Relaxed point defects in TiNb2O7 (P1)

Each is one defect in a periodic cell, named by the atoms that it adds and removes. Nearby atoms may have rearranged, and its site needn't be the most stable one. Unless it was free, the lattice is the bulk crystal's, which may come from another functional.

O in place of one Nb atom (Nb23O85Ti12, charge +3), loosely relaxed in r2SCAN:
120
Lattice="-5.6989 10.2216 0.0163 0.0029 -6.044 10.3034 9.4928 10.2189 0.0206" pbc="T T T"
O 1.877 8.357 0.023
Nb 5.642 10.207 0.027
O -1.895 4.339 0.063
O 1.865 4.286 0.051
Ti -1.882 6.489 0.134
Ti 5.684 6.488 0.115
Ti 1.861 6.564 0.078
Nb -1.935 10.209 0.085
Nb 5.676 14.054 0.135
Ti 3.782 16.715 0.069
Nb -1.92 14.063 0.164
Nb 1.881 14.062 0.163
Nb -0.009 3.786 0.274
O 8.528 10.595 1.679
O 1.842 10.559 1.817
O 3.766 16.515 1.816
O 1.862 6.281 1.875
O -1.81 6.428 1.914
O 5.688 6.425 1.874
O -2.05 10.493 1.909
O 5.686 10.518 1.85
O 3.838 3.704 1.969
O 1.888 13.892 1.973
O 5.665 13.857 1.956
O -0.022 3.399 2.107
O -0.523 0.25 2.892
O 1.682 1.218 3.536
O -5.423 8.448 3.479
O 2.224 8.405 3.62
Nb 2.065 6.591 3.741
O -2.366 8.448 3.749
O 6.089 8.501 3.686
Nb 1.88 10.376 3.713
Nb 3.885 16.95 3.731
O -1.413 0.362 3.784
O -3.797 5.942 3.809
O 3.887 6.034 3.834
O 7.674 6.04 3.827
Nb 5.831 6.651 3.847
Nb 5.648 10.444 3.85
Ti 3.957 3.894 3.875
O 1.993 4.269 3.899
O -1.888 4.36 3.868
O 5.753 4.423 3.91
O 0.039 6.028 3.887
Nb -1.99 6.647 3.861
O -0.034 9.936 3.892
Nb -1.799 10.382 3.903
O 3.834 10.549 3.93
Ti 5.738 14.052 3.853
O 3.856 14.345 3.873
O 4.05 2.039 4.023
Nb 0.022 4.072 4.013
Nb 1.97 14.07 4.024
O 1.636 12.212 4.139
O 6.113 12.248 4.063
O 1.299 2.026 4.394
O -3.84 3.94 5.785
O 3.785 3.968 5.796
O -1.883 6.596 5.819
O 1.854 6.638 5.755
O 5.684 6.662 5.803
O 1.903 10.07 5.841
O 3.787 16.957 5.785
O 0.16 0.018 5.936
O -0.074 3.743 5.865
O -2.127 10.134 5.872
O 5.853 10.082 5.852
O 1.986 14.286 5.921
Nb -0.038 -3.681 7.568
Nb -3.792 3.805 7.581
Nb 3.757 3.806 7.602
Ti -1.913 6.452 7.616
Nb 1.852 6.502 7.592
Ti 5.677 6.463 7.585
Nb 1.891 10.355 7.629
Nb 3.77 -0.026 7.691
Nb 0.016 0.131 7.67
Ti -0.03 3.822 7.727
Ti 7.528 3.861 7.682
O -3.82 5.995 7.715
O -0.048 5.972 7.694
O 3.776 6.022 7.702
O 7.566 6.023 7.73
Nb 5.731 10.19 7.682
O 3.768 1.971 7.829
O 5.677 12.19 7.846
O 1.85 12.273 7.76
O -0.013 2.069 7.964
O -1.916 4.284 8.036
O 1.849 4.295 8.021
O 5.664 4.306 7.979
O 3.764 14.474 8.096
O -0.014 -1.921 8.22
O -1.917 0.123 8.244
O -1.934 8.232 8.164
O 5.695 8.239 8.163
O 1.861 8.299 8.16
O -0.037 10.331 8.168
O 3.8 10.354 8.188
O 1.909 0.138 8.331
O 7.549 4.158 9.736
O -0.023 4.183 9.844
O 3.743 4.187 9.827
O -1.911 6.229 9.843
O 1.863 6.239 9.84
O 5.674 6.228 9.808
O -0.032 -3.997 9.889
O -3.853 4.194 9.878
O 3.78 -0.028 10.042
O 1.884 10.23 10.02
O -0.006 -0.033 10.148
O 5.696 10.187 10.057
Ti 3.754 14.308 10.104
O 5.657 2.269 10.206
O -1.936 2.271 10.257
Ti 1.851 4.166 10.32
O -0.013 8.547 10.292
O 3.783 8.517 10.25
O 3.773 12.537 10.308

O in place of one Nb atom (Nb23O85Ti12, charge -1), loosely relaxed in r2SCAN:
120
Lattice="-5.6989 10.2216 0.0163 0.0029 -6.044 10.3034 9.4928 10.2189 0.0206" pbc="T T T"
Ti 1.916 6.631 0.031
Nb -1.897 14.091 0.044
Ti -1.882 6.521 0.085
Ti 5.704 6.522 0.144
Nb -1.919 10.245 0.051
Nb 5.707 14.125 0.148
Nb 0.028 3.895 0.151
Nb 1.914 14.141 0.177
O -0.047 0.345 1.768
O -1.844 6.387 1.839
O 1.976 6.368 1.818
O 1.659 10.532 1.757
O 5.904 10.571 1.79
O 3.781 16.568 1.798
O 3.824 3.6 1.887
O 5.648 6.35 1.879
O -1.884 10.667 1.864
O 0.071 3.77 1.962
O 1.869 14.032 1.99
O 5.718 13.991 1.97
O -5.425 8.366 3.597
Nb 1.823 10.331 3.622
Nb -0.075 0.068 3.678
Ti 3.83 3.882 3.658
Nb 1.933 6.53 3.747
O 2.061 8.362 3.687
O 5.544 8.382 3.685
O -2.024 8.457 3.659
Nb 5.663 10.438 3.704
Nb 3.842 16.742 3.687
O -3.767 6.001 3.789
O 0.027 6.086 3.808
O 7.607 6.087 3.817
Nb -1.904 6.63 3.812
Nb -1.956 10.491 3.838
O 3.789 10.46 3.763
O 1.887 0.323 3.938
O 1.961 4.279 3.922
O -1.884 4.377 3.896
O 3.811 5.913 3.885
Nb 5.693 6.586 3.918
Ti 5.743 14.09 3.915
O 3.832 14.549 3.889
O 5.672 4.321 3.975
O 7.595 10.048 3.993
O -0.021 10.194 4.01
O -0.183 2.014 4.101
Nb -0.008 3.834 4.062
O 1.83 12.244 4.118
O 5.883 12.299 4.07
Nb 1.907 14.075 4.1
O 3.947 2.175 4.263
O -3.824 4.029 5.814
O -1.883 6.626 5.78
O 1.926 6.56 5.784
O 5.709 6.552 5.85
O 3.802 16.91 5.751
O 0.048 -0.11 5.864
O 0.044 4.109 5.927
O -1.937 10.078 5.903
O 1.973 10.119 5.866
O 5.622 10.083 5.854
O 1.961 14.331 5.96
O 2.587 2.438 6.194
O 3.372 2.971 7.013
Nb 0.005 -3.666 7.539
Ti -1.874 6.388 7.547
Nb 0.014 0.212 7.627
Nb -3.821 3.818 7.625
Nb 1.978 6.474 7.632
Nb 5.71 10.16 7.642
Nb 1.908 10.374 7.631
Nb 3.814 -0.116 7.682
O -3.779 6.056 7.713
O -0.05 6.074 7.748
Ti 5.693 6.387 7.661
O 0.054 2.125 7.762
O 4.045 2.152 7.807
Ti 7.549 3.91 7.775
Ti 0.062 3.965 7.756
O 7.632 6.1 7.768
O 3.839 6.291 7.813
O 5.693 12.205 7.817
O 1.89 12.305 7.794
O -1.902 4.329 8.005
O 1.845 4.435 8.149
O 5.762 4.409 8.1
O -1.906 8.225 8.145
O 3.798 14.579 8.053
O 0.071 -1.858 8.152
O -1.876 0.195 8.168
O 1.965 0.268 8.215
O 1.828 8.341 8.181
O 5.775 8.271 8.169
O -0.035 10.431 8.179
O 3.812 10.374 8.237
O -3.805 4.221 9.821
O -0.049 4.186 9.809
O 7.665 4.17 9.808
O -1.91 6.264 9.81
O 0.031 -3.929 9.861
O 1.839 6.314 9.912
O 5.768 6.301 9.867
O 3.81 0.033 9.98
O 0.037 0.082 10.015
O 5.716 10.251 10.044
O 1.897 10.291 10.054
O 1.938 -1.647 10.241
O 5.652 2.297 10.227
O 1.951 2.362 10.194
Ti 1.906 4.232 10.229
Nb 5.619 4.193 10.231
O 3.756 4.369 10.189
O -1.858 -1.633 10.264
O -1.93 2.306 10.287
Ti 9.466 4.231 10.306
O 3.811 8.53 10.255
O -0.022 8.587 10.269
Ti 3.813 10.799 10.301
O 3.852 12.563 10.251

O in place of one Nb atom (Nb23O85Ti12, charge -3), loosely relaxed in r2SCAN:
120
Lattice="-5.6989 10.2216 0.0163 0.0029 -6.044 10.3034 9.4928 10.2189 0.0206" pbc="T T T"
Ti 1.907 6.615 0.023
Nb 0.02 3.893 0.15
Ti -1.888 6.517 0.118
Ti 5.705 6.511 0.142
Nb -1.919 10.247 0.07
Nb -1.908 14.108 0.182
Nb 1.903 14.124 0.183
Nb 5.703 14.119 0.152
O -0.083 0.343 1.776
O 1.927 6.377 1.816
O 1.635 10.524 1.757
O 5.89 10.564 1.793
O 3.783 16.528 1.807
O -1.863 6.331 1.852
O 5.687 6.386 1.887
O -1.87 10.555 1.87
O 3.788 3.713 1.974
O 0.009 3.751 1.958
O 1.899 13.99 2
O 5.708 13.976 1.977
O 0.194 -1.871 3.564
O -2.072 8.384 3.576
Nb 1.793 10.294 3.615
Nb -0.086 0.073 3.689
Nb 1.933 6.511 3.74
O 2.128 8.343 3.659
O 5.545 8.388 3.692
Nb 5.642 10.434 3.704
Nb 3.826 16.726 3.697
O -3.79 5.977 3.804
O 0.014 6.095 3.829
O 7.607 6.071 3.837
O 3.77 10.477 3.771
O 1.868 0.268 3.903
O 1.911 4.303 3.862
O -1.898 4.357 3.915
O 3.813 5.939 3.907
Nb -1.917 6.6 3.872
Nb 5.69 6.585 3.918
Nb -1.956 10.421 3.903
Ti 5.733 14.082 3.927
O 3.818 14.52 3.902
O 4.056 2.043 4.01
Ti 3.841 3.863 3.989
O 5.701 4.354 3.957
O -0.018 10.022 4.024
O 7.576 10.079 4.015
O -0.163 2.012 4.111
Nb -0.003 3.84 4.061
O 1.747 12.21 4.129
O 5.86 12.294 4.096
Nb 1.895 14.042 4.104
O -3.83 4.045 5.826
O 1.907 6.583 5.784
O -1.906 6.663 5.814
O 3.81 16.9 5.759
O 0.047 -0.121 5.867
O 3.708 3.748 5.9
O 0.056 4.108 5.928
O 5.726 6.568 5.855
O -2.004 9.963 5.897
O 1.959 10.096 5.88
O 5.603 10.082 5.862
O 1.958 14.301 5.968
O 3.074 2.6 6.451
O 4.013 2.03 7.368
Nb 0.01 -3.668 7.552
Nb 0.01 0.23 7.632
Nb -3.791 3.833 7.639
Nb 1.98 6.45 7.624
Ti -1.873 6.508 7.628
Nb 5.712 10.162 7.649
Nb 1.903 10.352 7.646
Nb 3.827 0.053 7.671
O -3.777 6.068 7.743
Ti 5.692 6.381 7.664
O -0.007 2.128 7.758
Ti 7.55 3.896 7.787
Ti 0.065 3.982 7.758
O -0.054 6.08 7.761
O 7.633 6.089 7.771
O 3.846 6.332 7.837
O 5.696 12.213 7.808
O 1.9 12.293 7.802
O -1.901 4.338 8.029
O 5.766 4.41 8.126
O 3.803 14.572 8.064
O 0.046 -1.867 8.154
O -1.889 0.171 8.161
O 1.934 0.259 8.23
O 1.84 4.44 8.162
O -1.886 8.277 8.179
O 1.83 8.322 8.194
O 5.771 8.265 8.171
O -0.009 10.42 8.24
O 3.81 10.374 8.251
O -3.818 4.213 9.838
O -0.048 4.176 9.817
O 7.664 4.154 9.816
O 0.025 -3.938 9.866
O -1.914 6.275 9.873
O 1.833 6.303 9.922
O 5.769 6.295 9.878
O 3.802 0.05 10.02
O 0.019 0.076 10.016
O 5.706 10.245 10.046
O 1.905 10.289 10.067
O -1.873 -1.648 10.249
O 5.641 2.292 10.215
O 1.937 2.351 10.203
Ti 1.89 4.21 10.212
Nb 5.602 4.182 10.223
O 3.747 4.37 10.218
O 1.911 -1.644 10.258
O -1.936 2.29 10.279
Ti 9.464 4.223 10.312
O 3.807 8.521 10.254
O -0.01 8.592 10.316
Ti 3.811 10.784 10.314
O 3.849 12.55 10.283

O in place of one Nb atom (Nb23O85Ti12, charge -5), loosely relaxed in r2SCAN:
120
Lattice="-5.6989 10.2216 0.0163 0.0029 -6.044 10.3034 9.4928 10.2189 0.0206" pbc="T T T"
Ti 1.881 6.554 0.024
O -1.951 8.301 0.025
Nb 0 3.847 0.136
Ti -1.91 6.479 0.138
Ti 5.731 6.46 0.092
Nb -1.922 10.215 0.114
Nb 1.91 14.049 0.129
Nb 5.698 14.045 0.087
Nb -1.907 14.077 0.15
O 1.731 10.542 1.748
O -0.075 0.312 1.765
O 1.838 6.31 1.806
O 5.756 6.342 1.837
O 5.929 10.537 1.788
O 3.774 16.527 1.802
O -0.033 3.697 1.948
O -1.896 6.295 1.865
O -1.872 10.569 1.897
O 5.707 13.96 1.937
O 3.789 3.755 1.967
O 1.933 13.92 1.956
O 0.126 -1.885 3.564
O 2.039 8.338 3.575
O -2.052 8.382 3.577
O 5.57 8.379 3.59
Nb 1.916 10.309 3.604
Nb 0.021 0.077 3.683
O 3.793 6.028 3.733
Nb 1.898 6.507 3.732
Nb 5.762 10.412 3.706
Nb 3.802 16.708 3.697
O 1.888 0.207 3.844
O 1.868 4.304 3.833
O -3.808 5.977 3.797
O 7.595 6.049 3.824
O -0.02 6.069 3.829
O 3.812 10.409 3.802
O -1.925 4.344 3.908
O 5.701 4.341 3.859
Nb -1.94 6.602 3.903
Nb 5.668 6.579 3.851
Ti 5.702 14.082 3.875
O 3.806 14.515 3.885
Nb -0.033 3.835 4.05
Ti 3.793 3.884 3.978
O 0.015 10.096 3.96
Nb -1.851 10.402 4.002
O -0.174 2.001 4.103
O 7.607 10.092 4.053
O 1.757 12.203 4.132
O 5.813 12.289 4.06
Nb 1.861 14.039 4.07
O 3.919 2.064 4.151
O 3.757 4.263 5.73
O 3.801 16.872 5.749
O -3.817 4.019 5.798
O 1.904 6.631 5.758
O 5.706 6.623 5.789
O -1.911 6.655 5.815
O 1.946 10.008 5.849
O 5.626 10.021 5.848
O 0.088 -0.141 5.866
O 0.044 4.069 5.92
O -1.97 9.963 5.896
O 1.923 14.27 5.938
O 3.815 5.107 6.805
Nb -0.045 -3.725 7.55
Nb 0.005 0.2 7.64
O 3.788 1.993 7.623
Nb -3.78 3.816 7.614
Ti 5.544 6.225 7.566
Nb 2.138 6.296 7.584
Nb 5.717 10.093 7.647
Nb 1.89 10.215 7.632
Nb 3.803 0.265 7.703
O 0.007 2.101 7.75
O -3.789 6.04 7.737
O -0.004 6.035 7.743
O 7.581 6.044 7.727
Ti -1.848 6.512 7.664
Ti 7.571 3.799 7.767
Ti 0.039 3.971 7.761
O 1.921 12.224 7.767
O 5.695 12.196 7.781
O -1.895 4.304 8.041
O 3.798 14.526 8.039
O 5.784 4.316 8.136
O 5.844 8.229 8.144
O -0.021 -1.924 8.155
O -1.891 0.173 8.169
O 1.834 4.344 8.175
O -1.882 8.209 8.238
O 1.82 8.244 8.161
O 0.029 10.342 8.24
O 3.814 10.317 8.229
O 1.867 0.122 8.283
O 3.878 6.709 8.277
O -0.049 4.127 9.848
O 7.685 4.081 9.8
O -3.817 4.183 9.841
O -0.003 -3.987 9.855
O -1.903 6.224 9.898
O 1.812 6.222 9.905
O 5.845 6.212 9.908
O -0.01 0.028 10.031
O 3.799 0.019 10.018
O 1.919 10.231 10.038
O 5.701 10.215 10.028
O 5.676 2.242 10.23
O 1.918 2.296 10.244
Nb 5.621 4.133 10.215
Ti 1.892 4.151 10.209
O 3.767 4.303 10.197
O -1.89 -1.679 10.254
O 1.892 -1.711 10.276
Ti 9.476 4.169 10.3
O 0.003 8.534 10.321
O 3.814 8.514 10.282
Ti 3.816 10.73 10.299
O 3.865 12.503 10.271

O in place of one Nb atom (Nb23O85Ti12, charge +2, atomic moments summing to 0.8 μB), loosely relaxed in r2SCAN:
120
Lattice="-5.6989 10.2216 0.0163 0.0029 -6.044 10.3034 9.4928 10.2189 0.0206" pbc="T T T"
O -1.913 4.357 0.044
Ti 1.861 6.579 0.019
Ti -1.904 6.502 0.13
Ti 5.678 6.504 0.113
Nb -1.922 10.219 0.054
Nb 5.681 10.217 0.068
Ti 3.76 16.77 0.113
O 3.761 18.622 0.147
Nb -0.001 3.852 0.17
Nb -1.922 14.068 0.15
Nb 1.879 14.065 0.168
Nb 5.664 14.058 0.163
O -0.214 0.932 1.611
O 1.85 6.38 1.833
O 1.833 10.505 1.796
O 3.74 16.445 1.833
O -1.827 6.431 1.911
O 5.68 6.437 1.877
O -1.982 10.491 1.884
O 5.822 10.466 1.895
O 0.05 3.626 2.009
O 3.788 3.683 1.956
O 1.864 13.881 1.975
O 5.67 13.85 1.978
O -0.609 0.548 2.934
O 0.064 -1.804 3.495
O -0.756 1.551 3.713
Nb 2.049 6.547 3.711
O -2.428 8.429 3.725
O 2.314 8.386 3.67
Nb 1.874 10.309 3.687
O 1.604 0.538 3.78
O -3.854 5.904 3.813
O 3.878 6.008 3.818
O 6.043 8.468 3.75
Nb 3.809 16.928 3.751
Ti 3.897 3.844 3.877
O 1.965 4.348 3.881
O -1.914 4.365 3.883
O 5.698 4.365 3.906
O 0.006 6.043 3.883
Nb -2.056 6.615 3.85
Nb 5.8 6.611 3.857
O -0.011 9.813 3.876
Nb -1.769 10.328 3.869
Nb 5.615 10.412 3.901
O 3.825 10.632 3.888
Ti 5.711 13.995 3.893
O 3.826 14.163 3.897
O 1.932 16.182 3.854
O 3.977 1.984 4.025
Nb 0.006 4.082 3.952
Nb 1.928 13.993 4.042
O 1.531 12.154 4.114
O 6.166 12.19 4.056
O 1.252 1.494 4.481
O 1.872 6.659 5.747
O 0.007 3.705 5.803
O -3.86 3.901 5.802
O 3.773 3.953 5.804
O -1.886 6.616 5.801
O 5.675 6.613 5.821
O 1.925 10.102 5.848
O 3.772 16.894 5.792
O -0.206 -0.165 5.934
O -2.067 10.086 5.857
O 5.768 10.079 5.894
O 1.95 14.236 5.939
Nb -0.033 -3.706 7.58
Nb -0.064 0.108 7.641
Nb -3.811 3.801 7.615
Nb 3.781 3.804 7.613
Ti -1.905 6.446 7.593
Nb 1.858 6.505 7.574
Ti 5.681 6.45 7.604
Nb 1.874 10.358 7.639
Nb 3.758 -0.037 7.674
Ti -0.022 3.811 7.661
Ti 7.562 3.863 7.715
O -3.801 6.003 7.686
O -0.038 5.964 7.655
O 3.781 6.019 7.715
O 7.562 6.019 7.738
Nb 5.684 10.185 7.727
O 3.789 1.968 7.818
O 1.878 12.278 7.817
O -0.027 2.062 7.878
O 5.652 12.189 7.886
O -1.906 4.282 7.992
O 1.864 4.294 8.015
O 5.683 4.306 8.008
O -1.909 8.23 8.15
O 3.765 14.51 8.115
O -0.026 -1.916 8.2
O 1.888 0.14 8.233
O 5.688 8.234 8.178
O 1.86 8.302 8.159
O -0.032 10.34 8.175
O 3.781 10.357 8.237
O -1.957 0.139 8.29
O 0.01 -3.94 9.8
O -3.828 4.189 9.841
O -0.016 4.178 9.799
O 7.574 4.173 9.794
O -1.903 6.235 9.822
O 1.851 6.241 9.838
O 5.678 6.227 9.841
O 3.764 4.198 9.853
O 3.777 -0.007 10.01
O 1.875 10.238 10.041
O -0.016 -0.003 10.101
O 5.669 10.204 10.084
O -1.926 2.274 10.247
O 1.888 2.321 10.226
O 5.661 2.277 10.204
O 1.891 -1.695 10.282
Ti 1.859 4.175 10.278
O 3.775 8.497 10.257
O -0.023 8.558 10.301
Ti 3.755 14.375 10.274

O in place of one Nb atom (Nb23O85Ti12, charge -2, atomic moments summing to 0.9 μB), loosely relaxed in r2SCAN:
120
Lattice="-5.6989 10.2216 0.0163 0.0029 -6.044 10.3034 9.4928 10.2189 0.0206" pbc="T T T"
Ti 1.907 6.622 0.036
Nb -1.923 10.239 0.047
Ti -1.889 6.512 0.105
Ti 5.694 6.517 0.143
Nb 0.022 3.892 0.152
Nb -1.911 14.101 0.167
Nb 1.899 14.128 0.18
Nb 5.699 14.119 0.152
O -0.062 0.34 1.777
O -1.852 6.343 1.847
O 1.943 6.36 1.823
O 1.637 10.524 1.757
O 5.888 10.558 1.796
O 3.776 16.534 1.804
O 5.661 6.374 1.884
O -1.884 10.599 1.856
O 3.787 3.707 1.982
O 0.042 3.757 1.962
O 1.884 13.998 1.994
O 5.709 13.978 1.976
O -5.483 8.343 3.588
O -2.06 8.387 3.608
Nb 1.798 10.3 3.616
Nb -0.086 0.057 3.688
O 2.104 8.34 3.666
O 5.537 8.378 3.692
Nb 5.642 10.423 3.707
Nb 3.826 16.717 3.693
O -3.784 5.972 3.797
O 0.019 6.074 3.825
O 7.601 6.067 3.831
Nb 1.935 6.511 3.752
Nb -1.911 6.583 3.849
Nb -1.959 10.413 3.843
O 3.769 10.468 3.772
O 1.874 0.257 3.927
Ti 3.831 3.852 3.891
O 1.932 4.273 3.912
O -1.896 4.351 3.91
O 3.807 5.923 3.921
Nb 5.685 6.578 3.921
Ti 5.729 14.071 3.922
O 3.817 14.516 3.9
O 5.685 4.335 3.951
O -0.027 10.061 4.014
O 7.58 10.06 4.006
O -0.167 2.001 4.107
O 3.993 2.065 4.088
Nb -0.008 3.824 4.063
O 1.757 12.213 4.127
O 5.864 12.285 4.091
Nb 1.894 14.045 4.105
O -3.831 4.037 5.822
O -1.905 6.64 5.807
O 1.901 6.577 5.789
O 3.806 16.893 5.756
O 0.047 -0.11 5.871
O 0.05 4.097 5.929
O 5.721 6.556 5.856
O -1.972 10.035 5.901
O 1.954 10.1 5.875
O 5.607 10.076 5.86
O 3.803 3.849 6.012
O 1.942 14.307 5.967
O 3.242 2.716 6.514
O 4.062 2.155 7.437
Nb 0.002 -3.666 7.549
Nb 0.002 0.226 7.635
Nb -3.814 3.821 7.632
Ti -1.882 6.442 7.597
Nb 1.978 6.456 7.63
Nb 5.702 10.155 7.647
Nb 1.892 10.356 7.639
Nb 3.808 -0.069 7.681
O -3.784 6.058 7.737
Ti 5.691 6.38 7.666
O 0.004 2.125 7.765
Ti 7.543 3.896 7.787
Ti 0.068 3.975 7.758
O -0.063 6.075 7.759
O 7.631 6.094 7.775
O 3.839 6.332 7.837
O 5.692 12.205 7.812
O 1.888 12.292 7.804
O -1.908 4.341 8.02
O 1.846 4.427 8.148
O 5.765 4.417 8.134
O 3.793 14.57 8.059
O 0.064 -1.862 8.152
O -1.89 0.174 8.168
O 1.958 0.299 8.215
O -1.909 8.259 8.172
O 1.811 8.327 8.191
O 5.772 8.264 8.175
O -0.042 10.44 8.206
O 3.802 10.368 8.246
O -3.818 4.21 9.828
O -0.051 4.179 9.811
O 7.662 4.153 9.821
O 0.027 -3.937 9.867
O -1.92 6.281 9.861
O 1.825 6.303 9.914
O 5.767 6.296 9.882
O 3.797 0.038 10.008
O 0.026 0.079 10.012
O 5.706 10.245 10.047
O 1.891 10.288 10.059
O 1.919 -1.643 10.245
O 5.628 2.292 10.207
O 1.938 2.355 10.212
Ti 1.894 4.217 10.218
Nb 5.604 4.184 10.229
O 3.745 4.372 10.208
O -1.868 -1.646 10.257
O -1.936 2.293 10.285
Ti 9.46 4.221 10.315
O 3.801 8.52 10.253
O -0.027 8.588 10.302
Ti 3.804 10.785 10.31
O 3.848 12.55 10.274

O in place of one Nb atom (Nb23O85Ti12, charge -4, atomic moments summing to 0.9 μB), loosely relaxed in r2SCAN:
120
Lattice="-5.6989 10.2216 0.0163 0.0029 -6.044 10.3034 9.4928 10.2189 0.0206" pbc="T T T"
Ti 1.887 6.575 0.027
O -1.943 8.302 0.019
Nb -1.906 14.081 0.037
Nb 0.006 3.852 0.148
Ti -1.899 6.485 0.128
Ti 5.722 6.475 0.115
Nb -1.916 10.215 0.112
Nb 1.91 14.069 0.148
Nb 5.703 14.07 0.135
O -0.076 0.33 1.764
O 1.916 6.315 1.814
O 1.73 10.55 1.755
O 5.918 10.545 1.793
O 3.783 16.501 1.801
O 3.799 3.72 1.903
O -1.891 6.29 1.863
O 5.688 6.344 1.861
O -1.871 10.569 1.891
O -0.021 3.694 1.957
O 1.921 13.946 1.973
O 5.704 13.959 1.971
O 0.142 -1.893 3.547
O 2.06 8.331 3.581
O -2.056 8.379 3.575
O 5.52 8.365 3.626
Nb 1.916 10.3 3.609
Nb 0.009 0.067 3.677
Nb 1.9 6.499 3.736
Nb 5.756 10.404 3.71
Nb 3.799 16.702 3.69
O 1.879 0.211 3.845
Ti 3.795 3.827 3.771
O 1.88 4.283 3.81
O -3.808 5.969 3.805
O -0.008 6.061 3.822
O 7.583 6.054 3.822
O 3.811 10.425 3.817
O -1.918 4.345 3.926
O 5.682 4.324 3.88
O 3.787 5.934 3.857
Nb -1.941 6.587 3.879
Nb 5.657 6.569 3.885
Ti 5.702 14.072 3.919
O 3.803 14.511 3.903
O 7.601 10.046 4.038
O 0.012 10.096 3.964
Nb -1.866 10.37 4
O -0.202 1.99 4.116
O 3.91 2.066 4.101
Nb -0.03 3.818 4.06
O 1.755 12.203 4.141
O 5.837 12.278 4.079
Nb 1.858 14.033 4.082
O 3.802 16.882 5.749
O -3.826 4.015 5.819
O 3.673 3.95 5.776
O 1.897 6.647 5.765
O 5.718 6.61 5.826
O -1.904 6.652 5.801
O 0.084 -0.14 5.866
O 0.078 4.08 5.923
O -1.974 10.002 5.897
O 1.94 10.019 5.859
O 5.637 10.028 5.862
O 1.918 14.293 5.948
O 3.772 4.964 6.586
Nb -0.008 -3.708 7.545
Nb 0.01 0.194 7.637
O 3.799 2.033 7.63
Nb -3.781 3.807 7.636
Nb 2.062 6.348 7.599
Ti 5.648 6.309 7.625
Ti -1.853 6.498 7.632
Nb 1.887 10.253 7.636
Nb 3.808 0.308 7.709
O -3.779 6.037 7.734
O -0.024 6.048 7.749
Nb 5.719 10.11 7.657
O 0.01 2.103 7.754
Ti 7.563 3.827 7.768
Ti 0.053 3.954 7.765
O 7.617 6.06 7.757
O 1.92 12.244 7.773
O 5.697 12.188 7.8
O -1.89 4.304 8.02
O 3.8 14.534 8.044
O 5.773 4.366 8.133
O 3.872 6.617 8.105
O 0.005 -1.91 8.158
O -1.884 0.173 8.184
O 1.845 4.376 8.177
O -1.887 8.214 8.221
O 5.85 8.237 8.168
O 1.807 8.262 8.186
O 3.813 10.321 8.24
O 0.029 10.361 8.244
O 1.873 0.147 8.281
O -0.048 4.141 9.838
O 7.679 4.107 9.805
O -3.813 4.182 9.837
O 0.019 -3.977 9.858
O -1.908 6.22 9.869
O 1.818 6.245 9.914
O 5.817 6.244 9.904
O 0.002 0.034 10.047
O 3.801 0.043 9.985
O 5.704 10.214 10.042
O 1.916 10.245 10.061
O 1.911 2.312 10.248
O 5.677 2.258 10.236
Nb 5.619 4.148 10.22
Ti 1.897 4.172 10.216
O 3.764 4.315 10.199
O -1.879 -1.679 10.261
O 1.902 -1.695 10.276
Ti 9.473 4.187 10.302
O 3.813 8.488 10.255
O -0.005 8.552 10.319
Ti 3.814 10.745 10.301
O 3.857 12.513 10.282
